Relaxed structures from a DFT study of O on N's site next to Si on Al's site in AlN (P63mc)

They can include metastable forms, forms that only their symmetry keeps from distorting, and reference structures, such as a clean host or a free molecule. Many lattices were held, and may come from another functional. Learned potentials proposed many of the starting structures, and made any amorphous part.

A supercell with the defect (79 Al, 79 N, 1 O and 1 Si atoms), relaxed in r2SCAN:
160
Lattice="-12.4285 0 0 6.2142 -5.3817 9.9579 -1.5536 13.4542 0" pbc="T T T"
Al -9.327 1.794 0.005
Al -6.229 1.804 0.019
Al -3.107 1.799 0.009
Al -7.771 4.492 0.003
Al -4.659 4.488 0.007
Al -1.551 4.488 0.004
Al -12.415 7.168 0
Al -3.097 7.178 0.003
Al -10.881 9.86 0.006
Al -7.768 9.864 0.002
Al -1.554 9.861 0
Al -12.442 12.555 0
Al -9.34 12.557 0.02
Al -6.227 12.564 0
N -10.872 4.424 1.824
N -9.269 7.198 1.827
N -10.88 -0.906 1.9
N -7.777 -0.908 1.914
N -4.664 -0.896 1.901
N -1.559 -0.905 1.892
N -9.319 1.782 1.899
N -6.219 1.793 1.913
N -3.102 1.8 1.908
N -0.003 1.783 1.895
N -7.766 4.485 1.903
N -4.653 4.486 1.906
N -1.545 4.499 1.913
N 0.056 7.146 1.92
N -6.194 7.175 1.894
N -3.077 7.175 1.911
N -1.541 9.848 1.909
N -10.886 9.85 1.913
N -7.763 9.864 1.899
N -4.657 9.869 1.89
Al -10.777 6.219 2.346
Al -10.873 0.889 2.487
Al -7.771 0.888 2.499
Al -4.659 0.9 2.491
Al -1.552 0.892 2.487
Al -9.315 3.577 2.503
Al -6.21 3.59 2.495
Al -3.097 3.596 2.497
Al 0.01 3.582 2.465
Al -7.753 6.279 2.503
Al -4.643 6.282 2.493
Al -1.516 6.291 2.515
Al 0.004 8.936 2.516
Al -9.317 8.96 2.469
Al -6.208 8.965 2.486
Al -3.108 8.971 2.493
Al -10.885 11.646 2.497
Al -7.769 11.655 2.49
Al -4.665 11.66 2.488
Al -1.557 11.651 2.486
O -10.213 5.881 3.986
N -9.337 -1.832 4.398
N -6.217 -1.814 4.39
N -3.11 -1.786 4.387
N -0.009 -1.796 4.387
N -7.754 0.861 4.396
N -4.65 0.899 4.391
N -1.543 0.909 4.386
N 1.557 0.88 4.389
N -9.274 3.5 4.403
N -6.19 3.579 4.391
N -3.075 3.614 4.398
N 0.03 3.616 4.367
N -7.685 6.282 4.403
N -4.629 6.284 4.392
N -1.512 6.358 4.449
N -9.342 8.93 4.37
N -0.061 8.918 4.449
N -6.212 8.971 4.386
N -3.127 8.983 4.394
Al 1.612 4.473 4.937
Al -9.313 7.127 4.939
Al -7.774 -0.926 4.978
Al -4.667 -0.899 4.976
Al -1.556 -0.886 4.973
Al 1.546 -0.91 4.983
Al -9.304 1.749 4.991
Al -6.211 1.785 4.977
Al -3.097 1.807 4.974
Al 0.017 1.806 4.967
Al -7.75 4.475 4.967
Al -4.648 4.491 4.98
Al -1.514 4.517 4.988
Al -6.181 7.18 4.989
Al -3.115 7.203 5.002
Al -7.78 9.84 4.968
Al 1.538 9.821 4.993
Al -4.676 9.878 4.981
Al -1.594 9.879 5.001
Si 0.017 7.186 5.122
N 1.557 4.505 6.841
N -9.343 7.162 6.845
N -6.232 -3.601 6.868
N -3.122 -3.584 6.878
N -0.034 -3.559 6.895
N 3.085 -3.596 6.889
N -7.777 -0.905 6.877
N -4.669 -0.9 6.877
N -1.559 -0.884 6.868
N 1.547 -0.897 6.884
N -6.214 1.789 6.878
N -3.105 1.802 6.875
N 0.009 1.808 6.866
N 3.11 1.784 6.89
N -7.765 4.48 6.874
N -4.665 4.489 6.88
N -1.55 4.506 6.883
N -6.223 7.179 6.889
N -3.145 7.187 6.895
N -0.128 7.251 6.942
Al 1.501 6.307 7.405
Al -6.226 -1.806 7.455
Al -3.107 -1.791 7.457
Al -0.015 -1.772 7.48
Al 3.102 -1.794 7.473
Al -7.764 0.891 7.472
Al -4.659 0.897 7.46
Al -1.545 0.907 7.453
Al 1.555 0.9 7.472
Al -6.216 3.584 7.466
Al -3.108 3.598 7.458
Al 0.007 3.602 7.456
Al 3.108 3.591 7.455
Al -7.782 6.273 7.455
Al -4.684 6.278 7.482
Al -1.62 6.288 7.512
Al -6.227 8.97 7.47
Al -3.128 8.979 7.486
Al -0.044 9.026 7.514
Al 3.09 8.955 7.459
N -3.094 -1.801 9.349
N -1.535 0.897 9.345
N 1.529 6.288 9.332
N -4.667 -4.486 9.369
N -1.56 -4.486 9.382
N 1.543 -4.466 9.398
N 4.65 -4.492 9.361
N -6.228 -1.806 9.35
N -0.002 -1.787 9.378
N 3.108 -1.79 9.374
N -4.648 0.89 9.363
N 1.562 0.899 9.372
N 4.672 0.897 9.374
N -6.215 3.579 9.371
N -3.108 3.602 9.352
N 0.002 3.593 9.357
N 3.104 3.59 9.362
N -7.78 6.273 9.363
N -4.673 6.274 9.381
N -1.574 6.279 9.395
Al -4.66 -0.926 9.91
Al -3.081 1.805 9.912
Al 1.551 4.495 9.944
Al 3.09 7.168 9.944
Al -6.223 -3.596 9.952
Al 0.009 1.797 9.955
